Relaxed structures: amorphous SiO2/HfO2 with an oxide layer of 50% Eu and 50% Ga

Each slab has the added oxide between SiO2 below and HfO2 above. Learned potentials melted, quenched and relaxed it. DFT then relaxed only its middle, for up to 12 steps.

A slab (Eu4Ga4Hf24O108Si24), relaxed in r2SCAN:
164
Lattice="10.5 0 0 0 10.5 0 0 0 29" pbc="T T F"
O 4.412 6.795 5.293
O 7.144 5.593 5.394
O 6.762 8.245 5.432
O 9.366 8.758 5.441
O 7.743 0.365 5.626
O 1.712 7.989 5.623
O 1.966 5.513 5.829
Si 6.051 6.814 5.808
O 9.973 4.476 5.875
Si 2.872 6.86 6.013
Si 7.913 9.271 6.021
O 7.751 3.126 6.171
Si 8.308 4.665 6.197
O 5.55 1.588 6.302
Si 0.274 8.526 6.261
Si 7.18 1.645 6.502
Si 0.908 4.649 6.734
O 0.64 10.018 6.752
O 3.124 0.401 6.853
O 1.903 3.441 7.257
Si 4.538 0.977 7.42
O 5.881 6.712 7.419
O 10.245 7.582 7.46
O 8.402 5.485 7.595
O 3.268 7.054 7.591
Si 1.796 0.036 7.723
O 7.734 9.245 7.67
O 4.245 4.676 7.795
O 7.498 1.3 8.079
O 0.429 5.288 8.167
Si 4.544 6.226 8.177
Si 9.655 6.299 8.245
Si 3.195 3.532 8.269
O 5.365 10.351 8.27
O 4.045 2.17 8.378
O 1.057 1.199 8.617
Si 6.973 10.341 8.629
O 2.264 9.379 8.768
O 4.685 6.5 9.734
O 9.297 6.651 9.737
O 2.817 3.861 9.86
O 9.847 10.244 9.992
Si 0.512 0.899 10.118
O 7.224 10.165 10.206
Si 2.449 9.361 10.394
O 1.748 0.241 10.927
O 10.374 2.173 10.912
O 7.017 6.141 10.912
O 3.996 9.32 10.86
Si 8.651 9.849 11.011
Si 5.421 6.122 11.127
Si 8.508 6.739 11.149
O 4.323 2.113 11.245
O 7.69 2.572 11.172
Si 3.652 3.529 11.249
O 1.727 8.133 11.208
O 8.541 8.343 11.442
O 4.756 4.704 11.579
Si 9.011 2.101 11.887
Eu 6.093 1.256 11.996
O 8.728 0.454 12.214
O 5.071 7.279 12.181
O 9.342 5.985 12.253
Si 4.546 8.802 12.328
O 2.532 3.5 12.499
Eu 0.43 4.684 12.645
Si 1.835 7.866 12.83
O 5.557 9.841 12.916
O 9.371 2.914 13.229
O 1.721 6.337 13.2
O 3.229 8.632 13.339
O 1.301 1.339 13.516
O 0.728 8.753 13.666
Si 2.155 2.661 13.904
O 7.106 5.773 13.875
O 6.313 2.352 13.975
O 7.755 8.397 14.004
Ga 6.787 4.125 14.479
Ga 1.276 10.341 14.514
O 1.095 3.657 14.648
Si 6.981 7.175 14.663
O 3.325 2.208 14.87
O 5.41 7.337 15.152
Eu 9.557 8.507 15.194
O 5.069 4.23 15.275
O 10.101 0.087 15.353
Eu 9.816 2.288 15.431
Hf 5.119 2.007 15.556
O 5.207 0.077 15.714
O 7.945 3.614 15.821
O 2.427 10.024 15.891
Ga 4.511 5.75 16.085
O 7.886 7.122 16.094
Hf 4.287 8.921 16.074
O 3.163 7.1 16.231
O 0.872 1.837 17.449
O 5.863 2.315 17.426
O 0.479 8.163 17.37
O 8.75 1.864 17.463
O 3.323 4.935 17.53
O 5.765 8.382 17.542
O 5.837 5.489 17.562
Ga 2.093 0.207 17.658
O 0.804 5.101 17.745
Hf 7.57 3.405 17.842
Hf 1.976 6.783 17.842
O 3.359 1.591 17.938
O 8.393 5.233 17.943
Hf 7.263 6.912 17.969
O 3.343 9.262 18.013
Hf 2.158 3.369 18.141
Hf 9.968 1.588 19.055
Hf 4.934 1.88 19.179
Hf 4.681 5.211 19.226
Hf 9.927 5.209 19.227
O 3.543 6.903 19.205
O 8.841 7.267 19.184
Hf 4.79 8.643 19.245
Hf 10.185 8.756 19.178
O 9.026 10.325 19.152
O 8.954 3.375 19.43
O 1.097 10.459 19.407
O 5.61 0.005 19.615
O 3.622 3.484 19.56
O 6.196 3.528 19.611
O 0.926 3.428 19.679
O 0.893 6.944 19.677
O 6.077 6.952 19.717
O 4.978 1.727 21.317
O 10.232 1.726 21.293
O 4.977 5.226 21.316
O 10.23 5.224 21.293
O 4.976 8.726 21.317
O 10.23 8.725 21.293
O 2.26 1.719 21.503
O 7.504 1.728 21.501
O 2.258 5.221 21.5
O 7.504 5.226 21.502
O 2.259 8.721 21.503
O 7.502 8.727 21.503
Hf 1.145 3.47 21.779
Hf 6.389 3.476 21.799
Hf 1.144 6.971 21.779
Hf 6.389 6.975 21.799
Hf 1.145 10.47 21.781
Hf 6.389 10.477 21.798
Hf 3.725 1.72 22.9
Hf 8.982 1.725 22.881
Hf 3.724 5.22 22.898
Hf 8.982 5.224 22.881
Hf 3.725 8.72 22.9
Hf 8.981 8.725 22.881
O 10.275 3.472 23.249
O 10.274 6.976 23.248
O 10.272 10.475 23.249
O 2.577 3.47 23.316
O 5.02 3.474 23.275
O 7.835 3.477 23.317
O 2.577 6.97 23.317
O 5.02 6.972 23.274
O 7.835 6.975 23.315
O 2.576 10.47 23.321
O 5.02 10.474 23.273
O 7.833 10.478 23.316

A slab (Eu4Ga4Hf24O108Si24), relaxed in r2SCAN:
164
Lattice="10.5 0 0 0 10.5 0 0 0 29" pbc="T T F"
O 4.008 6.889 5.281
O 0.987 2.714 5.418
O 1.86 5.415 5.407
O 1.375 8.033 5.464
O 0.278 0.039 5.611
O 5.607 4.732 5.651
O 6.736 7.254 5.665
O 9.162 8.438 5.819
Si 2.464 6.873 5.877
O 5.872 1.86 6.002
Si 0.933 4.253 6.04
Si 5.41 6.345 5.975
O 9.908 4.815 6.146
Si 0.179 8.973 6.117
Si 1.073 1.298 6.27
O 6.916 9.828 6.264
O 2.594 0.757 6.491
Si 6.163 3.413 6.468
O 7.766 3.491 6.487
Si 7.649 8.38 6.456
Si 6.219 0.589 6.999
Si 8.824 4.387 7.286
O 2.664 7.051 7.497
O 1.383 4.031 7.569
O 5.21 6.527 7.573
O 4.829 0.07 7.695
O 0.377 8.959 7.716
O 0.527 1.597 7.8
Si 3.307 0.58 7.946
O 5.564 3.476 7.969
O 8.032 5.595 7.966
O 7.292 1.156 8.111
O 7.77 8.082 8.066
Si 3.836 6.4 8.424
Si 0.557 3.048 8.548
O 9.531 3.603 8.526
O 3.46 4.846 8.547
O 3.392 2.081 8.569
Si 4.21 3.451 8.832
O 2.446 10.055 8.909
Si 7.969 6.802 9.038
Si 1.134 9.179 9.115
Si 7.267 1.022 9.759
O 9.387 6.861 9.834
O 4.175 7.108 9.838
O 1.428 7.745 9.768
O 1.087 2.923 10.079
O 6.773 6.618 10.126
O 8.805 0.825 10.246
O 0.296 9.842 10.308
O 6.395 10.276 10.299
O 4.509 3.443 10.375
O 1.104 5.446 10.459
O 6.865 2.389 10.611
Si 0.343 6.853 10.56
Si 5.368 6.863 10.915
Si 9.57 10.296 11.195
Si 1.177 4.052 11.251
O 8.547 9.056 11.658
Si 4.249 4.082 11.805
O 4.887 5.591 11.828
O 2.623 4.002 12.037
O 5.586 8.108 11.971
Ga 6.739 9.702 12.035
O 10.306 4.094 12.14
O 0.148 7.346 12.111
Si 6.615 2.393 12.223
O 10.075 0.397 12.578
O 5.229 3.141 12.713
O 6.726 0.911 12.848
O 8.346 5.908 12.82
O 7.826 3.285 12.985
Ga 8.914 7.654 12.963
Si 9.008 4.46 13.052
O 1.032 2.227 13.69
O 3.653 7.371 13.788
O 7.091 8.816 13.83
Ga 5.422 7.894 13.916
Eu 1.505 8.057 13.943
Si 0.353 0.806 13.956
O 1.383 10.172 14.436
O 1.958 5.258 14.518
O 9.544 4.219 14.578
O 9.586 8.227 14.607
Ga 0.977 3.755 14.674
O 9.566 0.816 15.109
Eu 8.077 2.564 15.485
Hf 3.503 6.121 15.479
Hf 8.283 9.56 15.519
O 5.361 7.321 15.645
O 6.911 0.603 15.781
O 4.628 4.469 15.767
O 2.01 7.48 16.01
O 0.844 3.035 16.332
O 7.295 8.839 17.084
O 6.665 2.732 17.23
O 9.638 9.501 17.245
Hf 5.69 0.795 17.381
Eu 0.306 0.974 17.436
O 4.242 2.235 17.489
O 9.141 2.561 17.505
O 4.088 6.185 17.534
Eu 0.32 7.469 17.462
Hf 5.282 4.218 17.585
O 9.355 5.731 17.55
O 6.622 5.784 17.585
O 4.675 9.495 17.576
Hf 5.732 7.612 17.671
Hf 0.117 4.106 17.894
O 1.496 5.502 18.046
O 2.16 0.377 18.411
O 7.034 0.594 18.825
O 1.21 2.741 18.865
O 1.949 7.948 18.956
Hf 8.379 9.324 18.997
Hf 3.058 2.213 19.105
Hf 7.976 2.447 19.13
Hf 8.032 5.83 19.084
Hf 2.953 6.18 19.15
Hf 3.308 9.435 19.088
O 3.961 4.178 19.331
O 7.07 7.683 19.263
O 6.877 4.095 19.387
O 9.511 0.622 19.489
O 4.439 7.662 19.546
O 9.596 7.738 19.494
O 4.364 0.672 19.636
O 9.448 4.128 19.593
O 3.153 2.41 21.198
O 8.403 2.413 21.186
O 3.153 5.909 21.198
O 8.407 5.915 21.183
O 3.149 9.417 21.198
O 8.403 9.424 21.183
O 0.435 2.414 21.389
O 5.681 2.411 21.392
O 0.435 5.912 21.385
O 5.681 5.915 21.384
O 0.432 9.416 21.391
O 5.679 9.414 21.385
Hf 4.564 0.663 21.681
Hf 9.818 0.666 21.671
Hf 4.567 4.162 21.678
Hf 9.82 4.162 21.669
Hf 4.566 7.663 21.678
Hf 9.822 7.663 21.667
Hf 1.904 2.411 22.784
Hf 7.158 2.412 22.774
Hf 1.903 5.909 22.782
Hf 7.157 5.915 22.768
Hf 1.902 9.413 22.784
Hf 7.156 9.415 22.77
O 8.452 0.666 23.147
O 8.451 4.165 23.139
O 8.454 7.666 23.136
O 0.757 0.664 23.205
O 3.2 0.662 23.159
O 6.011 0.661 23.203
O 0.756 4.163 23.205
O 3.201 4.159 23.154
O 6.012 4.167 23.199
O 0.759 7.661 23.2
O 3.201 7.662 23.154
O 6.013 7.665 23.198

A slab (Eu4Ga4Hf24O108Si24), relaxed in r2SCAN:
164
Lattice="10.5 0 0 0 10.5 0 0 0 29" pbc="T T F"
O 7.545 0.778 5.343
O 10.329 0.141 5.459
O 1.851 8.677 5.571
O 4.796 1.503 5.687
O 2.276 0.732 5.837
O 2.401 5.958 5.788
O 6.737 3.185 5.855
Si 8.825 0.057 6.071
Si 6.364 1.635 6.1
O 4.416 7.71 6.072
O 8.548 8.969 6.066
Si 2.773 7.508 6.224
Si 1.202 10.078 6.164
O 2.776 3.269 6.347
O 6.147 5.694 6.266
Si 3.366 1.736 6.454
O 0.393 4.509 6.803
Si 2.027 4.667 6.756
Si 6.69 4.343 6.967
O 9.346 6.672 7.007
Si 5.548 6.995 7.028
Si 8.456 7.984 7.332
O 8.212 4.478 7.51
O 6.854 7.806 7.54
O 8.913 0.657 7.603
Si 9.656 5.201 7.618
O 6.475 1.238 7.682
O 2.497 7.604 7.824
O 0.888 9.844 7.755
O 3.584 1.217 7.969
O 5.593 3.934 8.109
O 2.55 5.073 8.245
O 4.798 6.534 8.388
O 9.142 8.653 8.636
Si 7.773 1.135 8.665
Si 3.217 6.475 8.734
Si 0.05 9.358 9.057
O 10.115 5.268 9.166
O 7.675 2.618 9.335
Si 3.907 1.133 9.491
Si 6.144 3.266 9.532
O 0.557 7.771 9.481
O 7.513 0.165 9.938
O 5.128 2.059 9.975
O 8.249 6.698 10.134
Si 9.868 6.755 10.085
O 4.191 10.134 10.08
O 2.5 1.602 10.15
O 3.261 6.647 10.345
O 10.398 10.077 10.497
O 6.112 4.295 10.716
Ga 7.219 5.65 11.248
Si 7.336 0.224 11.553
Si 2.484 1.84 11.723
Si 4.149 6.873 11.707
O 10.074 7.57 11.681
Si 4.323 9.925 11.687
O 5.733 6.693 11.771
Si 9.873 9.172 11.817
O 3.027 3.327 11.996
O 8.599 4.675 12.046
O 3.86 8.465 12.146
O 8.317 9.564 12.1
O 5.852 10.302 12.148
O 0.99 1.679 12.257
O 7.513 1.667 12.289
O 3.495 0.695 12.398
O 3.361 5.887 12.787
Ga 8.513 3.196 13.029
O 0.069 9.862 13.143
Si 3.046 4.377 13.217
Si 0.387 0.934 13.544
Eu 5.775 1.854 13.958
O 1.639 4.182 14.021
O 9.656 1.889 14.052
O 4.24 3.764 14.17
O 7.309 3.498 14.427
O 1.416 0.832 14.768
O 9.601 4.897 14.793
Si 0.621 4.514 15.24
O 4.524 0.596 15.346
O 7.27 7.633 15.256
O 7.319 0.677 15.392
Ga 7.433 9.405 15.624
O 1.185 5.965 15.796
Eu 9.723 7.282 15.816
O 2.835 8.733 15.772
Ga 8.04 4.436 15.882
O 4.161 6.282 15.892
Hf 4.728 4.309 16.026
Hf 2.757 0.105 16.056
O 5.699 2.63 16.192
O 0.565 3.421 16.441
Eu 9.602 1.474 16.492
O 6.432 5.296 16.587
Hf 5.808 7.236 16.683
Hf 2.486 7.102 16.827
O 8.848 9.172 16.852
O 6.087 9.305 17.011
Hf 5.883 0.914 17.117
O 8.898 5.783 17.11
O 1.087 0.511 17.304
O 8.238 3.198 17.295
O 0.773 8.244 17.285
O 3.498 3.809 17.431
O 4.026 0.261 17.865
O 4.137 7.63 18.037
O 7.83 0.702 18.16
O 6.873 7.376 18.434
O 1.612 6.31 18.592
Eu 0.995 4.04 18.684
Hf 8.003 9.164 18.758
O 9.977 2.034 18.926
O 5.86 2.076 18.87
Hf 8.04 5.78 18.899
Hf 7.873 2.614 19.146
Hf 4.353 9.218 19.101
Hf 0.921 0.726 19.207
Hf 4.051 3.023 19.204
Hf 0.653 7.883 19.229
O 2.404 2 19.316
O 9.273 7.375 19.266
O 6.61 4.458 19.556
O 2.38 9.533 19.635
O 9.876 9.795 19.616
O 9.466 4.524 19.657
O 6.195 9.723 19.681
O 2.889 4.504 19.801
O 0.924 3.179 21.293
O 4.426 3.178 21.29
O 7.928 3.18 21.288
O 0.918 8.43 21.285
O 4.427 8.428 21.285
O 7.937 8.43 21.285
O 0.925 0.457 21.48
O 4.426 0.454 21.481
O 7.928 0.457 21.477
O 0.923 5.705 21.481
O 4.424 5.703 21.482
O 7.925 5.706 21.477
Hf 2.672 4.589 21.775
Hf 6.176 4.59 21.772
Hf 9.673 4.588 21.773
Hf 2.673 9.843 21.768
Hf 6.178 9.841 21.767
Hf 9.676 9.838 21.77
Hf 0.925 1.923 22.875
Hf 4.426 1.925 22.872
Hf 7.928 1.924 22.87
Hf 0.922 7.177 22.869
Hf 4.425 7.176 22.869
Hf 7.927 7.176 22.868
O 2.675 3.219 23.248
O 6.177 3.218 23.243
O 9.671 3.216 23.246
O 2.671 8.469 23.236
O 6.178 8.469 23.237
O 9.676 8.468 23.248
O 2.675 0.777 23.296
O 6.177 0.776 23.295
O 9.675 0.773 23.298
O 2.674 6.03 23.297
O 6.176 6.028 23.295
O 9.672 6.024 23.297

A slab (Eu4Ga4Hf24O108Si24), relaxed in r2SCAN:
164
Lattice="10.5 0 0 0 10.5 0 0 0 29" pbc="T T F"
O 3.939 5.173 5.317
O 6.318 6.711 5.294
O 1.421 1.264 5.548
O 8.316 8.392 5.472
O 9.181 1.003 5.614
O 1.202 4.577 5.612
O 3.978 0.631 5.748
O 0.269 9.429 5.748
O 8.992 4.563 5.81
O 10.44 6.802 5.82
O 5.67 9.144 5.78
O 6.534 1.057 5.973
Si 5.37 5.598 5.985
Si 0.126 0.5 6.131
O 6.305 4.277 6.142
Si 6.825 8.054 6.055
Si 2.709 4.539 6.204
Si 9.786 8.22 6.178
Si 10.389 5.257 6.293
Si 5.329 0.082 6.423
Si 2.78 1.459 6.417
O 3.137 3.019 6.502
Si 7.97 1.132 6.695
Si 7.769 4.099 6.8
O 8.038 2.604 7.33
O 4.993 6.322 7.386
O 2.613 5.385 7.589
O 0.086 0.824 7.743
O 7.034 8.044 7.684
O 9.595 8.329 7.794
O 8.042 10.459 7.807
O 2.591 0.856 7.918
O 10.423 5.112 7.927
O 5.168 0.045 8.046
O 7.86 4.992 8.15
Si 3.793 6.082 8.429
Si 8.206 8.943 8.373
Si 1.27 0.757 8.845
Si 9.235 4.966 9.019
O 3.33 7.508 9.032
Si 4.777 0.699 9.467
O 4.25 2.268 9.464
O 4.357 5.016 9.522
O 0.943 9.788 9.521
O 9.291 6.316 9.866
O 8.118 8.685 9.967
O 3.648 10.204 10.045
O 1.387 1.758 10.122
O 9.556 3.809 10.108
Si 4.751 3.626 10.215
Si 3.594 8.573 10.265
O 6.14 0.743 10.366
O 6.372 3.384 10.368
O 4.998 8.204 10.831
Si 8.833 7.489 10.857
Si 0.878 9.193 11.041
Si 6.781 1.999 11.163
O 2.291 8.409 11.233
O 8.373 1.939 11.37
O 10.184 8.189 11.432
Si 9.379 3.205 11.602
O 4.199 3.796 11.737
Si 1.369 1.481 11.757
O 0.707 0.007 12.005
O 7.912 6.827 12
O 0.249 2.581 12.297
Eu 5.644 6.949 12.366
O 2.737 1.602 12.557
O 6.078 2.124 12.629
O 8.958 4.177 12.824
Si 5.171 3.427 13.002
O 6.13 4.726 13.158
Ga 7.85 5.545 13.709
O 3.887 7.349 13.762
O 4.346 3.103 14.345
O 6.796 7.013 14.296
O 2.559 9.831 14.334
Ga 2.931 1.21 14.391
Si 2.823 8.263 14.615
O 1.271 7.716 14.791
Eu 10.215 3.085 14.866
O 1.317 1.591 15.251
O 8.769 5.146 15.341
O 0.907 4.72 15.449
Eu 0.294 10.017 15.597
Eu 5.194 6.564 15.652
O 9.108 1.2 15.77
Hf 0.131 6.424 15.918
O 4.08 1.22 15.953
O 6.041 4.552 16.027
O 9.365 8.133 15.989
Ga 5.19 2.838 16.06
O 3.533 8.093 16.089
Hf 7.756 4.695 17.138
O 6.634 2.486 17.175
O 6.84 6.718 17.349
O 1.367 6.868 17.468
O 1.833 9.889 17.474
Hf 8.323 1.157 17.607
O 7.167 9.891 17.555
O 4.048 3.109 17.673
O 9.181 3.16 17.703
O 9.367 6.167 17.704
Hf 8.373 8.208 17.744
O 9.7 10.02 17.696
Hf 3.208 0.987 17.781
O 4.107 6.251 17.837
O 4.322 9.827 17.975
Hf 3 8.166 18.061
Ga 3.229 4.661 18.331
O 1.503 1.501 18.822
O 1.511 4.57 18.864
O 6.801 4.617 18.971
Hf 5.693 2.849 19.192
Hf 0.109 3.035 19.198
Hf 0.288 6.437 19.177
Hf 5.743 6.459 19.213
Hf 5.888 9.904 19.213
Hf 0.517 10.046 19.167
O 6.879 1.216 19.369
O 6.895 8.142 19.413
O 9.573 8.164 19.496
O 1.592 8.29 19.522
O 9.582 1.222 19.6
O 4.296 1.285 19.569
O 4.365 8.038 19.666
O 4.405 4.641 19.77
O 9.69 4.749 19.792
O 0.262 2.935 21.302
O 5.513 2.936 21.304
O 0.263 6.444 21.299
O 5.513 6.441 21.303
O 0.264 9.942 21.301
O 5.513 9.942 21.303
O 2.985 2.945 21.497
O 8.235 2.946 21.497
O 2.986 6.444 21.498
O 8.234 6.445 21.496
O 2.985 9.944 21.496
O 8.237 9.943 21.497
Hf 4.101 1.194 21.786
Hf 9.351 1.195 21.785
Hf 4.1 4.695 21.79
Hf 9.348 4.696 21.786
Hf 4.1 8.196 21.787
Hf 9.351 8.195 21.784
Hf 1.515 2.942 22.886
Hf 6.765 2.942 22.888
Hf 1.514 6.444 22.886
Hf 6.765 6.444 22.888
Hf 1.515 9.943 22.886
Hf 6.767 9.943 22.887
O 0.221 1.194 23.258
O 2.662 1.194 23.31
O 5.473 1.195 23.259
O 7.913 1.193 23.31
O 0.222 4.696 23.256
O 2.662 4.694 23.314
O 5.472 4.694 23.261
O 7.913 4.695 23.313
O 0.221 8.196 23.258
O 2.662 8.194 23.311
O 5.472 8.198 23.259
O 7.914 8.192 23.312

A slab (Eu4Ga4Hf24O108Si24), relaxed in r2SCAN:
164
Lattice="10.5 0 0 0 10.5 0 0 0 29" pbc="T T F"
O 1.486 5.811 5.266
O 2.027 2.975 5.522
O 1.448 0.438 5.56
O 0.643 8.482 5.623
O 9.312 0.175 5.941
O 3.98 1.221 5.938
O 10.128 4.132 6.019
Si 1.259 4.335 5.98
O 6.756 0.891 6.103
Si 1.515 7.2 6.176
O 5.111 9.277 6.184
Si 0.287 9.986 6.182
Si 2.407 1.551 6.256
O 3.102 7.544 6.389
Si 5.26 0.381 6.508
Si 8.188 0.898 6.915
Si 4.492 8.036 7.067
O 8.543 2.497 7.242
O 7.865 5.227 7.196
Si 9.067 4.085 7.275
O 5.612 6.841 7.263
O 1.867 4.511 7.483
O 0.76 6.857 7.582
O 0.387 9.993 7.806
O 2.063 1.444 7.886
O 5.217 0.581 8.109
Si 6.961 6.324 8.062
O 8.077 10.421 8.261
Si 0.943 5.465 8.403
O 10.018 4.666 8.526
O 7.754 7.709 8.494
O 4.125 8.691 8.524
Si 0.948 0.635 8.807
Si 7.739 9.144 9.213
Si 4.861 9.972 9.217
O 10.27 1.623 9.364
O 6.744 5.46 9.428
O 1.461 5.889 9.84
O 6.264 9.407 9.834
O 8.257 3.255 10.148
O 1.548 10.387 10.088
O 4.179 0.238 10.445
O 8.799 8.994 10.437
Si 9.317 2.116 10.611
Si 7.399 4.583 10.644
O 8.423 0.892 11.234
Si 2.004 6.556 11.191
O 3.57 6.357 11.274
O 6.092 4.059 11.456
O 8.409 5.481 11.521
O 1.685 8.157 11.492
Si 1.466 9.762 11.566
O 10.315 2.507 11.822
Si 8.902 9.937 11.75
Si 4.129 0.594 12.014
O 10.47 9.939 12.221
O 4.43 2.149 12.367
O 1.151 5.849 12.399
O 5.961 7.556 12.407
O 2.653 10.49 12.449
Ga 9.809 5.538 12.639
Si 5.352 3.491 12.788
Ga 4.516 6.477 12.809
O 5.325 10.294 12.829
O 7.86 9.377 12.919
Si 6.234 8.949 13.124
O 4.456 4.708 13.435
Si 10.348 2.479 13.476
O 9.797 4.03 13.751
O 1.364 2.206 13.93
O 6.489 3.086 13.868
O 9.66 6.774 13.989
O 3.669 7.63 14.065
O 9.314 1.448 14.186
Eu 1.421 7.179 14.348
O 6.116 8.807 14.751
Eu 6.029 1.283 15.222
Eu 8.59 8.377 15.213
O 0.347 8.973 15.236
Ga 2.381 1.696 15.334
O 4.098 2.423 15.309
Eu 8.154 4.445 15.263
O 5.197 5.9 15.81
Hf 4.671 7.702 15.847
O 2.439 6.056 15.924
O 7.758 6.511 16.014
O 7.812 10.408 16.044
Ga 9.093 1.345 16.067
O 2.384 10.478 16.069
O 7.463 2.589 16.184
Hf 3.896 4.374 16.155
O 9.927 3.078 16.288
O 2.063 3.122 16.535
Si 0.994 9.732 16.541
O 10.499 0.419 17.085
Si 0.665 3.51 17.22
O 5.407 3.91 17.47
O 0.451 5.1 17.545
O 3.567 7.94 17.519
O 6.057 8.356 17.489
O 1.004 8.448 17.61
O 5.787 1.081 17.664
O 8.646 8.346 17.783
O 8.153 4.734 17.882
O 3.189 4.895 17.98
Hf 2.048 6.569 18.034
Hf 7.355 6.685 17.968
O 8.403 1.291 18.126
Hf 7.283 10.023 18.116
Hf 7.168 2.921 18.218
O 0.445 2.919 18.738
O 5.729 6.337 19.116
Hf 10.017 1.152 19.346
Hf 4.605 4.53 19.323
Hf 9.729 4.882 19.299
Hf 4.616 8.281 19.267
Hf 10.104 8.425 19.326
Hf 4.59 1.165 19.391
O 0.54 6.603 19.452
O 5.914 9.905 19.58
O 0.613 10.085 19.625
O 3.386 2.836 19.749
O 5.895 2.89 19.732
O 8.523 6.522 19.707
O 3.437 10.003 19.7
O 8.63 3.128 19.812
O 3.24 6.679 19.77
O 8.594 9.958 19.762
O 4.484 1.252 21.411
O 9.731 1.262 21.399
O 4.488 4.755 21.409
O 9.733 4.759 21.402
O 4.488 8.247 21.414
O 9.736 8.256 21.403
O 1.957 1.247 21.595
O 7.204 1.262 21.603
O 1.958 4.747 21.597
O 7.206 4.764 21.608
O 1.962 8.246 21.602
O 7.206 8.259 21.606
Hf 3.074 2.999 21.888
Hf 8.319 3.012 21.887
Hf 3.076 6.495 21.892
Hf 8.321 6.511 21.892
Hf 3.074 9.998 21.893
Hf 8.319 10.011 21.886
Hf 0.484 1.25 22.983
Hf 5.735 1.257 22.996
Hf 0.485 4.748 22.986
Hf 5.735 4.757 22.998
Hf 0.486 8.248 22.987
Hf 5.737 8.255 23.001
O 1.633 2.996 23.41
O 4.441 3.007 23.365
O 6.884 3.008 23.418
O 9.692 3.007 23.359
O 1.63 6.495 23.411
O 4.438 6.499 23.374
O 6.883 6.511 23.424
O 9.69 6.505 23.365
O 1.629 9.997 23.41
O 4.438 10.004 23.372
O 6.881 10.009 23.416
O 9.688 10.011 23.357

A slab (Eu4Ga4Hf24O108Si24), relaxed in r2SCAN:
164
Lattice="10.5 0 0 0 10.5 0 0 0 29" pbc="T T F"
O 3.78 10.468 5.216
O 1.109 0.936 5.295
O 9.047 0.356 5.505
O 6.567 9.819 5.475
O 8.426 7.992 5.633
Si 2.573 0.771 5.975
Si 8.095 9.594 6.007
Si 10.237 1.318 6.13
O 10.096 2.97 6.14
O 6.473 6.124 6.131
Si 5.128 10.182 6.14
O 3.135 2.263 6.314
O 8.878 5.301 6.379
Si 7.968 6.648 6.489
O 5.051 3.951 6.659
O 5.435 1.147 6.822
O 4.681 8.892 7.025
Si 4.541 2.48 7.11
Si 9.962 4.317 7.102
Si 5.628 5.337 7.282
O 0.673 5.413 7.381
O 2.347 10.496 7.411
O 8.275 9.634 7.62
O 10.433 0.871 7.684
O 2.32 7.533 7.8
O 4.578 6.407 7.89
Si 3.906 7.888 8.039
O 7.896 7.128 8.058
Si 0.96 6.769 8.275
O 10.276 7.886 8.263
Si 1.273 0.52 8.515
O 9.624 3.639 8.549
O 6.603 4.826 8.481
Si 8.754 8.41 8.571
O 4.354 2.448 8.716
O 1.806 1.926 9.149
O 4.18 8.563 9.46
Si 3.116 2.618 9.761
O 1.35 6.248 9.779
O 1.231 10.009 9.752
Si 6.581 4.17 10.011
Si 9.459 4.397 9.978
O 2.839 4.164 10.117
O 8.665 8.887 10.119
O 6.042 2.663 10.311
O 9.251 5.939 10.334
O 8.073 3.837 10.665
O 0.302 3.895 10.74
Si 1.559 4.958 10.72
O 5.899 5.322 10.926
Si 4.528 9.068 10.939
O 5.377 10.481 10.959
O 3.667 1.899 11.112
Si 5.261 1.587 11.242
Si 1.528 9.747 11.33
O 5.448 7.928 11.624
Si 9.233 8.818 11.65
O 3.053 9.277 11.625
O 0.367 8.694 11.722
Si 5.406 6.356 12.117
O 1.263 0.586 12.215
O 1.638 5.323 12.283
O 8.861 10.269 12.414
Eu 8.538 5.625 12.518
O 8.601 7.719 12.59
O 5.801 1.957 12.728
O 3.981 6.083 12.758
O 6.447 6.069 13.351
O 1.598 2.888 13.487
Si 1.361 1.31 13.642
Si 1.162 4.472 13.571
O 10.087 4.627 13.81
Si 9.049 0.066 13.973
O 10.257 1.219 14.274
Hf 6.196 2.245 14.562
O 2.379 0.616 14.657
O 7.814 0.919 14.691
O 2.099 5.004 14.842
Eu 4.363 6.088 14.872
O 9.345 9.338 14.963
O 4.854 1.169 15.429
O 4.5 8.55 15.376
O 5.097 3.865 15.46
O 7.666 3.39 15.555
Eu 6.701 8.47 16.032
Hf 9.268 2.166 16.05
O 6.383 6.297 16.149
O 1.55 9.027 16.099
Hf 3.438 10.115 16.067
Ga 1.447 4.48 16.481
Ga 4.173 2.626 16.621
Ga 10.268 9.594 16.634
O 10.447 3.476 16.723
Hf 6.676 4.534 16.961
O 0.506 6.001 17.034
O 3.406 6.368 17.097
O 10.403 0.859 17.155
Hf 1.789 7.463 17.348
O 8.482 9.146 17.34
O 3.168 1.241 17.436
O 5.49 9.996 17.389
O 2.945 3.846 17.471
O 5.712 2.632 17.728
O 8.245 1.86 17.815
Ga 6.572 1.046 18.13
O 8.033 5.218 18.29
O 3.077 8.962 18.253
O 0.341 8.715 18.465
O 5.543 5.208 18.584
O 6.654 7.816 18.889
Hf 3.565 5.508 18.962
Hf 10.033 1.858 19.142
O 1.103 3.173 19.137
Eu 10.3 5.285 19.111
Hf 2.758 2.101 19.227
O 1.832 6.592 19.265
Hf 8.383 9.015 19.265
Hf 5.011 9.121 19.256
O 6.74 10.314 19.521
O 1.308 0.665 19.561
Hf 6.933 6.024 19.712
Hf 1.727 9.323 19.758
O 9.302 0.152 19.944
O 8.895 7.112 19.949
O 4.308 7.231 19.937
O 3.806 0.143 19.971
O 9.192 3.525 19.951
O 3.731 3.718 19.953
O 0.161 1.954 21.533
O 5.414 1.954 21.539
O 0.164 5.45 21.532
O 5.413 5.455 21.54
O 0.163 8.951 21.533
O 5.416 8.951 21.538
O 2.888 1.956 21.735
O 8.134 1.955 21.727
O 2.886 5.457 21.734
O 8.136 5.457 21.726
O 2.886 8.958 21.735
O 8.138 8.955 21.727
Hf 4.002 0.206 22.026
Hf 9.251 0.206 22.015
Hf 4.002 3.708 22.024
Hf 9.25 3.706 22.013
Hf 4 7.208 22.026
Hf 9.252 7.206 22.014
Hf 1.415 1.955 23.119
Hf 6.668 1.953 23.121
Hf 1.414 5.453 23.12
Hf 6.669 5.456 23.121
Hf 1.413 8.954 23.121
Hf 6.67 8.952 23.121
O 0.122 0.205 23.488
O 5.376 0.204 23.496
O 7.817 0.204 23.543
O 0.121 3.706 23.488
O 2.562 3.706 23.547
O 5.374 3.708 23.496
O 7.815 3.706 23.54
O 0.12 7.205 23.488
O 2.56 7.206 23.548
O 5.374 7.21 23.495
O 7.817 7.204 23.544
O 2.562 0.206 23.55
